Relaxed point defects in NaLi5Ga7AlSb2Te12 (P1)

Each is one defect in a periodic cell, named by the atoms that it adds and removes. Nearby atoms may have rearranged, and its site needn't be the most stable one. Unless it was free, the lattice is the bulk crystal's, which may come from another functional.

Te in place of one Ga atom (Al2Ga13Li10Na2Sb4Te25, charge +3), relaxed in r2SCAN:
56
Lattice="0.0358 -7.1256 9.1532 6.8796 -9.4 0 12.8559 9.3993 -0.002" pbc="T T T"
Ga 9.988 0.098 0.071
Te 9.772 5.114 0.079
Te 15.869 3.261 0.304
Li 5.88 -2.019 0.489
Li 15.772 -1.764 0.682
Te 6.028 2.913 0.678
Na 1.948 -3.444 1.011
Sb 9.001 -8.02 1.118
Sb 11.862 1.728 1.169
Na 11.948 -3.797 1.372
Te 7.873 -0.447 1.547
Te 18.001 -0.516 1.557
Al 7.728 -5.745 1.862
Li 4.278 -7.484 2.226
Al 10.768 4.042 2.24
Te 4.189 -2.221 2.596
Te 13.957 -2.036 2.766
Li 7.098 1.761 2.919
Te 9.616 -4.411 3.142
Ga 8.957 -1.993 3.219
Te 12.828 5.317 3.163
Ga 9.933 -9.36 3.298
Te 12.92 0.416 3.599
Ga 6.017 -11.064 3.743
Te 5.948 -5.939 3.808
Te 15.694 -5.739 3.915
Te 15.246 1.863 4.224
Te 11.775 -7.867 4.473
Ga 5.285 -3.513 4.572
Te 7.902 -9.686 4.938
Ga 15.01 -3.378 4.897
Li 10.983 -5.427 5.315
Li 1.246 -5.183 5.358
Te 9.466 -0.799 5.419
Sb 17.02 -1.923 5.711
Li 7.101 -7.244 5.929
Li 9.745 2.158 6.036
Sb 6.968 -1.997 6.173
Ga 3.033 -8.989 6.407
Te 12.917 -3.874 6.391
Te 3.428 -3.795 6.446
Ga 12.616 -9.003 6.672
Te 18.839 -5.822 6.956
Li 8.868 -10.976 7.105
Te 9.06 -5.706 7.181
Li 11.566 -1.645 7.156
Te 4.935 -7.66 7.594
Ga 17.861 -3.51 7.726
Te 14.566 -7.605 7.786
Te 13.672 0.089 7.753
Ga 7.949 -3.557 8.177
Te 10.702 -9.369 8.382
Ga 13.905 -5.174 8.438
Ga 4.116 -5.325 8.469
Te 6.912 -11.553 8.941
Ga 0.236 -7.063 8.996

Te in place of one Ga atom (Al2Ga13Li10Na2Sb4Te25, charge +1), relaxed in r2SCAN:
56
Lattice="0.0358 -7.1256 9.1532 6.8796 -9.4 0 12.8559 9.3993 -0.002" pbc="T T T"
Ga 0.232 0.135 0.023
Ga 9.93 0.071 0.06
Li 16.033 -1.871 0.418
Te 5.949 3.128 0.436
Te 15.831 3.146 0.354
Li 5.9 -1.904 0.69
Sb 11.864 1.67 1.056
Sb 8.981 -7.849 1.248
Na 1.97 -3.604 1.2
Na 11.842 -3.666 1.392
Te 17.998 -0.506 1.66
Te 7.954 -0.441 1.732
Al 7.767 -5.509 2.032
Al 10.744 3.945 2.121
Li 4.224 -7.499 2.378
Te 14.277 -2.358 2.466
Li 6.956 1.9 2.621
Te 4.08 -2.18 2.678
Te 9.616 -4.105 3.248
Te 12.708 5.268 3.201
Ga 9.886 -9.289 3.348
Te 13.006 0.09 3.4
Ga 5.974 -11.086 3.848
Te 5.864 -5.854 3.803
Te 15.722 -5.887 3.843
Ga 8.714 -1.724 3.879
Te 15.203 1.783 4.334
Te 11.792 -7.803 4.411
Ga 5.018 -3.514 4.743
Ga 15.065 -3.499 4.737
Te 7.867 -9.686 5.014
Te 10.5 -0.32 5.148
Li 1.031 -5.417 5.304
Li 10.894 -5.401 5.297
Sb 16.963 -1.986 5.786
Li 6.92 -7.249 5.883
Sb 6.921 -2.053 5.853
Li 9.862 2.203 5.986
Te 12.976 -3.906 6.297
Te 3.043 -3.985 6.42
Ga 12.697 -9.074 6.522
Ga 3.026 -9.015 6.501
Te 8.935 -5.826 7.12
Te 18.823 -5.812 7.122
Li 11.833 -1.588 7.148
Li 8.849 -11.003 7.18
Te 4.916 -7.653 7.707
Te 14.642 -7.673 7.66
Ga 5.001 -12.886 7.846
Ga 7.915 -3.538 7.88
Te 13.787 0.128 8.038
Te 10.753 -9.352 8.256
Ga 13.907 -5.259 8.345
Ga 4.006 -5.3 8.467
Te 6.867 -11.448 9.037
Te 9.907 -2.175 9.019

Te in place of one Ga atom (Al2Ga13Li10Na2Sb4Te25, charge +2, atomic moments summing to 0.6 μB), relaxed in r2SCAN:
56
Lattice="0.0358 -7.1256 9.1532 6.8796 -9.4 0 12.8559 9.3993 -0.002" pbc="T T T"
Ga 9.941 0.015 0.069
Te 15.829 3.17 0.34
Li 15.883 -1.826 0.544
Te 5.98 3.112 0.45
Li 5.901 -1.929 0.681
Na 1.966 -3.555 1.132
Sb 11.847 1.663 1.053
Sb 8.975 -7.9 1.227
Na 11.802 -3.721 1.434
Te 17.993 -0.531 1.63
Te 7.945 -0.448 1.716
Al 7.713 -5.6 2.009
Al 10.742 4.002 2.094
Li 4.247 -7.516 2.303
Te 14.071 -2.188 2.642
Li 6.964 1.894 2.648
Te 4.096 -2.203 2.668
Te 12.734 5.273 3.167
Ga 9.892 -9.317 3.343
Te 9.548 -4.197 3.256
Te 12.953 0.264 3.472
Ga 5.992 -11.088 3.817
Te 15.682 -5.78 3.793
Ga 8.699 -1.8 3.792
Te 5.851 -5.901 3.869
Te 15.293 1.851 4.323
Te 11.792 -7.832 4.411
Ga 5.052 -3.521 4.716
Ga 15.048 -3.437 4.836
Te 7.875 -9.702 5.004
Te 10.502 -0.41 5.105
Li 1.072 -5.354 5.297
Li 10.919 -5.431 5.285
Sb 16.995 -1.95 5.775
Li 6.984 -7.275 5.942
Sb 6.968 -2.052 5.857
Li 9.862 2.211 5.907
Te 12.958 -3.946 6.344
Te 3.108 -3.943 6.435
Ga 12.706 -9.084 6.524
Ga 3.068 -8.981 6.49
Te 9.006 -5.814 7.149
Te 18.829 -5.808 7.074
Li 8.832 -11.003 7.193
Li 11.831 -1.626 7.184
Te 14.672 -7.696 7.639
Te 4.939 -7.646 7.727
Ga 17.852 -3.496 7.82
Ga 7.941 -3.542 7.901
Te 13.778 0.135 7.94
Te 10.783 -9.391 8.275
Ga 13.943 -5.297 8.36
Ga 4.027 -5.295 8.476
Te 6.849 -11.482 9.045
Te 9.851 -2.076 9.034
Ga 0.253 -7.011 9.128

Sb in place of one Na atom (Al2Ga14Li10NaSb5Te24, charge +4), relaxed in r2SCAN:
56
Lattice="0.0358 -7.1256 9.1532 6.8796 -9.4 0 12.8559 9.3993 -0.002" pbc="T T T"
Ga 6.996 -9.351 0.054
Ga 9.977 0.282 0.208
Te 15.923 3.033 0.339
Te 5.924 3.22 0.368
Li 5.932 -1.873 0.549
Li 15.861 -1.763 0.654
Sb 8.955 -7.928 1.208
Sb 11.974 1.675 1.173
Sb 11.847 -3.645 1.336
Na 2.094 -3.788 1.356
Te 7.95 -0.396 1.727
Al 7.754 -5.578 1.769
Te 17.924 -0.377 1.81
Al 10.766 3.985 2.038
Li 4.136 -7.364 2.626
Te 4.197 -2.135 2.608
Te 13.911 -2.075 2.641
Li 6.823 1.94 2.752
Te 9.649 -4.09 3.125
Te 12.676 5.279 3.223
Ga 12.678 0.276 3.31
Ga 9.87 -9.347 3.352
Te 15.684 -5.853 3.719
Te 6.118 -5.766 3.791
Ga 5.939 -11.1 3.882
Ga 8.887 -1.521 3.867
Te 14.891 1.285 4.274
Te 11.651 -7.82 4.59
Ga 5.129 -3.467 4.645
Ga 14.985 -3.566 4.77
Te 7.881 -9.715 5.022
Te 10.824 -0.255 5.052
Li 13.97 3.813 5.163
Li 10.816 -5.378 5.395
Sb 7.053 -2.047 5.782
Sb 16.904 -2.033 5.784
Li 6.91 -7.316 5.862
Li 9.923 2.251 5.86
Te 3.106 -4.007 6.234
Te 12.941 -3.984 6.351
Ga 12.946 -9.068 6.498
Ga 15.701 0.259 6.593
Li 8.892 -11.118 7.119
Te 18.934 -5.891 7.061
Li 11.925 -1.617 7.149
Te 8.796 -5.783 7.26
Te 4.835 -7.673 7.587
Te 14.779 -7.659 7.658
Ga 17.861 -3.61 7.744
Ga 8.109 -3.324 7.876
Te 10.836 -9.319 8.267
Ga 3.824 -5.369 8.325
Te 13.768 -0.005 8.295
Ga 13.933 -5.291 8.389
Te 6.843 -11.442 8.882
Te 9.94 -1.914 9.034

Sb in place of one Ga atom (Al2Ga13Li10Na2Sb5Te24, charge +2), relaxed in r2SCAN:
56
Lattice="0.0358 -7.1256 9.1532 6.8796 -9.4 0 12.8559 9.3993 -0.002" pbc="T T T"
Ga 7.056 -9.121 0.095
Ga 10.022 0.081 0.062
Te 6.012 3.021 0.371
Te 15.824 3.102 0.387
Li 15.781 -1.886 0.583
Li 5.951 -1.884 0.696
Sb 11.952 1.555 1.199
Sb 8.989 -7.775 1.262
Na 11.941 -3.756 1.327
Na 1.99 -3.758 1.49
Te 17.905 -0.469 1.645
Te 8.035 -0.449 1.719
Al 7.773 -5.441 2.047
Al 10.696 3.87 1.989
Li 4.059 -7.491 2.566
Te 4.114 -2.125 2.648
Te 14.035 -2.142 2.634
Li 6.949 1.835 2.614
Te 9.682 -4.095 3.209
Ga 9.947 -9.236 3.335
Ga 12.793 0.062 3.286
Te 12.53 5.266 3.305
Ga 6.049 -10.985 3.746
Te 5.843 -5.814 3.777
Te 8.804 3.487 3.763
Ga 8.894 -1.68 3.852
Te 14.757 1.608 4.332
Te 11.822 -7.771 4.421
Ga 14.935 -3.554 4.65
Ga 5.136 -3.433 4.693
Te 7.899 -9.644 4.981
Te 10.833 -0.279 4.995
Li 1.062 -5.363 5.337
Li 10.92 -5.368 5.291
Sb 17.058 -2.238 5.679
Li 6.97 -7.196 5.818
Sb 7.041 -1.991 5.802
Li 9.892 2.156 5.886
Te 3.102 -3.906 6.323
Te 12.998 -3.925 6.373
Ga 12.737 -9.065 6.526
Sb 15.764 0.231 6.543
Te 8.996 -5.839 7.117
Te 18.837 -5.827 7.119
Li 11.814 -1.614 7.135
Li 8.869 -10.975 7.159
Te 14.706 -7.688 7.63
Te 4.895 -7.582 7.69
Ga 7.972 -3.533 7.811
Ga 5.028 -12.939 7.953
Te 10.793 -9.368 8.248
Ga 13.878 -5.334 8.404
Ga 3.939 -5.163 8.431
Te 13.686 0.096 8.384
Te 6.884 -11.424 9.013
Te 9.84 -2.06 8.996

Li in place of one Ga atom (Al2Ga13Li11Na2Sb4Te24, charge -2), relaxed in r2SCAN:
56
Lattice="0.0358 -7.1256 9.1532 6.8796 -9.4 0 12.8559 9.3993 -0.002" pbc="T T T"
Ga 0.174 0.086 0.052
Ga 10.048 0.217 0.07
Te 15.825 3.033 0.345
Te 5.965 3.159 0.406
Li 15.82 -1.897 0.595
Li 5.952 -1.876 0.686
Sb 8.964 -7.847 1.219
Na 2.027 -3.754 1.306
Sb 11.99 1.511 1.28
Na 11.992 -3.556 1.369
Te 8.023 -0.441 1.706
Te 17.912 -0.443 1.7
Al 10.766 3.817 1.939
Al 7.8 -5.48 2.025
Li 4.006 -7.49 2.605
Te 14.174 -2.149 2.644
Li 6.996 1.902 2.598
Te 4.097 -2.156 2.668
Te 9.673 -4.068 3.173
Te 12.633 5.26 3.175
Ga 9.878 -9.26 3.336
Li 12.934 0.037 3.499
Te 5.869 -5.831 3.773
Ga 18.739 -1.716 3.844
Te 8.927 3.45 3.794
Ga 8.891 -1.62 3.901
Te 11.797 -7.792 4.399
Te 14.905 1.641 4.391
Ga 15.041 -3.545 4.577
Ga 5.079 -3.477 4.736
Te 7.839 -9.702 4.98
Te 10.748 -0.299 5.043
Li 1.088 -5.438 5.259
Li 10.891 -5.361 5.277
Sb 6.984 -2.003 5.793
Sb 16.894 -2.027 5.794
Li 6.893 -7.245 5.883
Li 9.897 2.088 5.942
Te 13.012 -3.937 6.264
Te 3.085 -3.944 6.405
Ga 15.784 0.406 6.44
Ga 12.733 -9.057 6.537
Te 8.916 -5.804 7.098
Te 18.859 -5.836 7.108
Li 11.855 -1.599 7.089
Li 8.867 -10.962 7.179
Te 14.654 -7.648 7.649
Te 4.887 -7.684 7.707
Ga 7.956 -3.477 7.838
Ga 17.819 -3.527 7.83
Te 10.749 -9.293 8.234
Te 13.823 0.054 8.194
Ga 4.033 -5.306 8.447
Ga 13.727 -5.273 8.402
Te 6.858 -11.463 9.02
Te 9.882 -2.062 8.964

Ga in place of one Sb atom (Al2Ga15Li10Na2Sb3Te24, charge -1, atomic moments summing to 0.6 μB), loosely relaxed in r2SCAN:
56
Lattice="0.0358 -7.1256 9.1532 6.8796 -9.4 0 12.8559 9.3993 -0.002" pbc="T T T"
Ga 7.002 -9.28 0.062
Ga 10.044 0.12 0.074
Te 15.824 3.093 0.326
Te 5.96 3.107 0.374
Li 5.943 -1.846 0.617
Li 15.819 -1.84 0.678
Sb 8.949 -7.844 1.192
Sb 11.971 1.533 1.239
Na 1.987 -3.693 1.271
Na 11.917 -3.65 1.339
Te 8.036 -0.45 1.716
Te 17.896 -0.389 1.738
Al 7.745 -5.502 1.974
Al 10.784 3.892 2.036
Te 4.116 -2.149 2.632
Li 6.981 1.887 2.572
Li 16.829 1.923 2.612
Te 14.079 -2.166 2.752
Te 9.641 -4.126 3.193
Te 12.642 5.311 3.179
Ga 9.864 -9.268 3.323
Ga 12.952 0.125 3.35
Te 5.863 -5.844 3.781
Te 8.857 3.487 3.755
Ga 8.921 -1.669 3.863
Ga 18.617 -1.672 3.976
Te 11.811 -7.812 4.386
Te 14.828 1.602 4.43
Ga 5.117 -3.464 4.691
Ga 15.171 -3.532 4.858
Te 7.851 -9.677 4.963
Te 10.879 -0.308 4.992
Li 1.039 -5.394 5.224
Li 10.918 -5.408 5.283
Ga 16.87 -1.945 5.732
Sb 7.048 -2.009 5.798
Li 6.934 -7.256 5.898
Li 9.925 2.143 5.86
Te 3.104 -3.937 6.337
Te 12.989 -3.982 6.363
Ga 12.77 -9.062 6.505
Ga 15.845 0.167 6.513
Li 8.849 -10.974 7.13
Te 8.972 -5.808 7.133
Te 18.832 -5.805 7.069
Li 11.893 -1.616 7.175
Te 4.85 -7.662 7.647
Te 14.727 -7.701 7.647
Ga 17.753 -3.508 7.726
Ga 7.978 -3.49 7.872
Te 10.788 -9.331 8.207
Te 13.78 0.117 8.186
Ga 3.994 -5.315 8.398
Ga 13.836 -5.337 8.416
Te 6.812 -11.433 8.962
Te 9.869 -2.044 9.027

Al in place of one Te atom (Al3Ga14Li10Na2Sb4Te23, charge +4, atomic moments summing to 0.5 μB), relaxed in r2SCAN:
56
Lattice="0.0358 -7.1256 9.1532 6.8796 -9.4 0 12.8559 9.3993 -0.002" pbc="T T T"
Te 5.873 2.403 0.024
Ga 10.21 0.014 0.097
Te 16.032 2.928 0.371
Ga 6.929 -9.051 0.535
Li 15.734 -1.964 0.548
Li 6.119 -1.67 0.734
Sb 12.063 1.558 1.207
Na 12.331 -4.201 1.318
Sb 8.954 -7.627 1.409
Na 2.315 -3.922 1.471
Te 17.732 -0.479 1.809
Te 8.227 -0.381 1.79
Al 10.657 3.803 1.922
Al 7.768 -5.239 2.126
Te 4.156 -1.944 2.556
Li 6.833 1.81 2.578
Li 4.13 -7.417 2.729
Te 14.072 -2.134 2.694
Te 12.592 5.292 2.926
Te 9.834 -4.002 3.103
Ga 12.772 0.051 3.322
Ga 9.966 -9.141 3.43
Te 8.781 3.39 3.706
Ga 6.028 -11.103 3.79
Te 5.85 -5.662 3.86
Ga 9.015 -1.65 3.934
Te 11.848 -7.717 4.525
Ga 14.978 -3.669 4.639
Ga 5.118 -3.245 4.631
Te 14.921 1.492 4.593
Te 7.868 -9.668 4.973
Li 13.818 4.213 4.98
Te 10.94 -0.291 5.144
Li 11.024 -5.214 5.293
Sb 17.1 -2.405 5.683
Li 7.142 -7.133 5.753
Sb 7.086 -1.982 5.8
Li 10.005 2.182 5.823
Te 2.959 -3.703 6.137
Ga 15.486 -0.456 6.286
Te 13.096 -3.832 6.456
Ga 12.841 -9.047 6.581
Al 1.916 -6.867 7.14
Te 9.164 -5.961 7.101
Li 8.954 -10.754 7.264
Te 19.071 -5.898 7.257
Li 11.961 -1.495 7.402
Te 14.833 -7.664 7.593
Ga 7.951 -3.704 7.688
Ga 5.164 -12.872 7.971
Ga 3.545 -5.169 8.248
Te 11.045 -9.475 8.42
Ga 13.98 -5.35 8.4
Te 14.179 0.228 8.446
Te 6.921 -11.285 9.039
Te 9.708 -2.173 8.962

Al in place of one Sb atom (Al3Ga14Li10Na2Sb3Te24, charge -1, atomic moments summing to 0.6 μB), loosely relaxed in r2SCAN:
56
Lattice="0.0358 -7.1256 9.1532 6.8796 -9.4 0 12.8559 9.3993 -0.002" pbc="T T T"
Ga 7.009 -9.246 0.073
Ga 10.041 0.116 0.07
Te 15.852 3.038 0.36
Te 5.966 3.123 0.389
Li 5.958 -1.874 0.597
Li 15.798 -1.837 0.668
Sb 8.97 -7.837 1.207
Na 2.025 -3.711 1.25
Sb 11.957 1.542 1.229
Na 11.903 -3.65 1.337
Te 8.044 -0.481 1.712
Te 17.901 -0.412 1.715
Al 7.772 -5.502 2.017
Al 10.768 3.894 2.03
Te 4.142 -2.151 2.621
Li 6.997 1.864 2.557
Li 16.836 1.897 2.649
Te 14.033 -2.162 2.708
Te 12.644 5.33 3.132
Te 9.667 -4.128 3.223
Ga 9.901 -9.27 3.322
Ga 12.92 0.116 3.333
Te 8.823 3.508 3.732
Te 5.866 -5.847 3.796
Ga 8.924 -1.677 3.872
Ga 18.622 -1.656 3.97
Te 11.842 -7.804 4.374
Te 14.804 1.592 4.426
Ga 5.116 -3.464 4.695
Ga 15.142 -3.493 4.815
Te 7.869 -9.68 4.938
Te 10.867 -0.294 4.998
Li 1.034 -5.37 5.217
Li 10.912 -5.426 5.313
Sb 7.042 -2.009 5.802
Al 16.886 -1.983 5.778
Li 9.914 2.173 5.847
Li 6.923 -7.269 5.907
Te 12.979 -3.987 6.349
Te 3.103 -3.932 6.344
Ga 12.773 -9.058 6.502
Ga 15.801 0.199 6.529
Li 8.843 -10.967 7.134
Te 8.953 -5.816 7.14
Te 18.852 -5.806 7.067
Li 11.88 -1.625 7.172
Te 4.825 -7.652 7.648
Te 14.724 -7.689 7.633
Ga 17.774 -3.491 7.758
Ga 7.975 -3.49 7.872
Te 10.786 -9.331 8.197
Te 13.746 0.126 8.185
Ga 4.005 -5.291 8.411
Ga 13.839 -5.325 8.415
Te 6.859 -11.482 8.997
Te 9.862 -2.037 9.019
